Relaxed point defects in HgGeAg2S4 (I-42m)

Each is one defect in a periodic cell, named by the atoms that it adds and removes. Nearby atoms may have rearranged, and its site needn't be the most stable one. Unless it was free, the lattice is the bulk crystal's, which may come from another functional.

One Ag vacancy (Ag15Ge8Hg8S32), relaxed in r2SCAN:
63
Lattice="-11.2536 0 0 0 -11.2536 0 16.8805 16.8805 11.6997" pbc="T T T"
Ge -8.445 -8.449 0.008
Ge -2.809 -8.431 0.008
Hg -5.623 -5.606 0.021
Ge -8.466 -2.813 0.009
Ge -2.787 -2.813 0.009
Hg -5.631 -0.02 0.021
Hg -0.059 -5.745 0.134
Hg 0.059 0.118 0.134
S -1.484 -7.373 1.441
S -7.171 -7.173 1.359
S -4.033 -4.077 1.386
S 1.559 -4.105 1.372
S -7.22 -1.549 1.386
S -1.559 -1.522 1.372
S -4.083 1.547 1.359
S 1.484 1.746 1.441
Ag -2.709 -5.705 2.862
Ag -5.627 -2.813 2.925
Ag 0 -2.813 2.907
Ag 2.709 0.078 2.862
Ag -5.627 2.813 2.943
Ag 2.736 -5.732 2.988
Ag -2.736 0.105 2.988
S -1.067 1.329 4.408
S 1.067 4.298 4.408
S -1.267 -4.357 4.491
S 4.363 -4.407 4.464
S 1.267 -1.27 4.491
S -4.363 -1.22 4.464
S 4.336 1.254 4.478
S -4.336 4.373 4.478
Hg -2.695 2.754 5.716
Hg 2.695 2.872 5.716
Hg -2.834 -2.809 5.829
Hg 2.834 -2.817 5.829
Ge -0.009 0.005 5.842
Ge 5.627 0.026 5.841
Ge 0.009 5.622 5.842
Ge 5.627 5.601 5.841
S 1.28 1.232 7.211
S 6.906 1.303 7.166
S 4.347 4.324 7.166
S 9.973 4.395 7.211
S 1.273 6.879 7.209
S 6.853 6.888 7.209
S 4.4 9.992 7.209
S 9.98 10.001 7.209
Ag 11.254 2.813 8.721
Ag 5.627 2.813 8.775
Ag 2.827 5.585 8.766
Ag 8.398 5.613 8.784
Ag 5.627 8.44 8.829
Ag 11.254 8.44 8.775
Ag 2.855 11.267 8.784
Ag 8.427 11.295 8.766
S 12.806 4.04 10.34
S 4.045 7.16 10.339
S 9.693 7.167 10.34
S 7.208 9.721 10.339
S 12.815 9.714 10.34
S 9.702 12.84 10.34
S 7.138 4.093 10.384
S 4.116 12.788 10.384
